Relaxed structures from a DFT study of gaseous InCl2(NHtBu); name: (tert-butylamido)dichloroindium

They can include metastable forms and fragments. An ion may have rearranged or come apart. Learned potentials proposed many of the starting structures.

The neutral form of InCl2(NHtBu) (4 C, 2 Cl, 10 H, 1 In and 1 N atoms, singlet), relaxed in ωB97X-D3(BJ):
18
pbc="F F F"
In -2.249 0.982 0.916
Cl -1.497 2.713 2.235
Cl -4.546 0.856 0.737
C 0.625 0.935 -1.053
C 0.305 -0.285 -0.174
C 0.799 -1.566 -0.859
C 0.98 -0.132 1.193
N -1.145 -0.426 0.042
H 1.706 1.027 -1.245
H 0.295 1.864 -0.557
H 0.108 0.858 -2.023
H 0.317 -1.695 -1.842
H 0.567 -2.447 -0.241
H 1.888 -1.529 -1.021
H 0.763 -1.005 1.826
H 0.625 0.773 1.713
H 2.072 -0.039 1.084
H -1.613 -0.884 -0.729

The cation of InCl2(NHtBu) (4 C, 2 Cl, 10 H, 1 In and 1 N atoms, charge +1, doublet), relaxed in ωB97X-D3(BJ):
18
pbc="F F F"
In 0.544 2.617 0.425
Cl 1.247 3.377 -1.572
Cl 0.715 3.032 2.627
C 1.285 -0.242 0.296
C -0.202 -0.368 -0.048
C -0.406 -0.784 -1.528
C -0.933 -1.344 0.895
N -0.799 0.942 0.089
H 1.8 -1.208 0.204
H 1.428 0.092 1.339
H 1.804 0.435 -0.411
H 0.078 -0.073 -2.214
H 0.05 -1.775 -1.668
H -1.475 -0.857 -1.778
H -0.495 -2.346 0.774
H -0.822 -1.039 1.946
H -2.004 -1.408 0.649
H -1.815 0.948 -0.025

The anion of InCl2(NHtBu) (4 C, 2 Cl, 10 H, 1 In and 1 N atoms, charge -1, doublet), relaxed in ωB97X-D3(BJ):
18
pbc="F F F"
In -2.734 -0.305 0.447
Cl -4.279 0.797 -1.114
Cl -2.478 -2.656 -0.283
C 1.391 1.358 0.196
C 0.363 0.214 0.099
C 0.495 -0.681 1.338
C 0.657 -0.621 -1.164
N -0.981 0.784 0.083
H 1.21 1.951 1.106
H 2.428 0.977 0.217
H 1.294 2.033 -0.672
H 0.247 -0.107 2.246
H -0.19 -1.542 1.271
H 1.522 -1.074 1.438
H 1.678 -1.045 -1.15
H 0.562 0.01 -2.065
H -0.066 -1.446 -1.248
H -1.117 1.352 -0.747

The neutral form of InCl(NHtBu) (4 C, 1 Cl, 10 H, 1 In and 1 N atoms, doublet), relaxed in ωB97X-D3(BJ):
17
pbc="F F F"
In -1.966 0.518 2.021
Cl -3.588 -0.838 3.073
C 0.344 -0.862 -1.465
C 0.14 -0.006 -0.205
C -0.083 1.455 -0.608
C 1.379 -0.114 0.698
N -1.073 -0.488 0.468
H 1.234 -0.533 -2.026
H -0.535 -0.791 -2.123
H 0.487 -1.921 -1.195
H 0.782 1.849 -1.164
H -0.979 1.546 -1.241
H -0.22 2.093 0.283
H 1.255 0.513 1.597
H 2.293 0.214 0.175
H 1.529 -1.155 1.027
H -0.999 -1.479 0.686

The cation of InCl(NHtBu) (4 C, 1 Cl, 10 H, 1 In and 1 N atoms, charge +1, singlet), relaxed in ωB97X-D3(BJ):
17
pbc="F F F"
In -2.022 0.07 1.683
Cl -3.531 1.182 2.854
C 0.395 -0.793 -1.576
C 0.181 -0.168 -0.192
C -0.343 1.264 -0.326
C 1.469 -0.198 0.634
N -0.897 -0.953 0.474
H 1.184 -0.251 -2.12
H -0.531 -0.761 -2.17
H 0.711 -1.843 -1.482
H 0.356 1.912 -0.874
H -1.307 1.293 -0.864
H -0.444 1.755 0.673
H 1.315 0.25 1.63
H 2.271 0.362 0.13
H 1.821 -1.232 0.773
H -0.628 -1.89 0.753

The anion of InCl(NHtBu) (4 C, 1 Cl, 10 H, 1 In and 1 N atoms, charge -1, singlet), relaxed in ωB97X-D3(BJ):
17
pbc="F F F"
In -0.643 -2.688 -1.443
Cl -0.465 -2.176 -3.963
C -0.954 1.323 0.211
C 0.023 0.128 0.153
C 1.466 0.673 0.234
C -0.231 -0.774 1.369
N -0.174 -0.647 -1.053
H -0.802 1.979 -0.663
H -0.82 1.932 1.125
H -1.992 0.956 0.176
H 1.641 1.269 1.149
H 1.679 1.313 -0.639
H 2.181 -0.166 0.214
H -0.093 -0.223 2.316
H 0.459 -1.634 1.359
H -1.258 -1.173 1.342
H -0.017 -0.091 -1.886
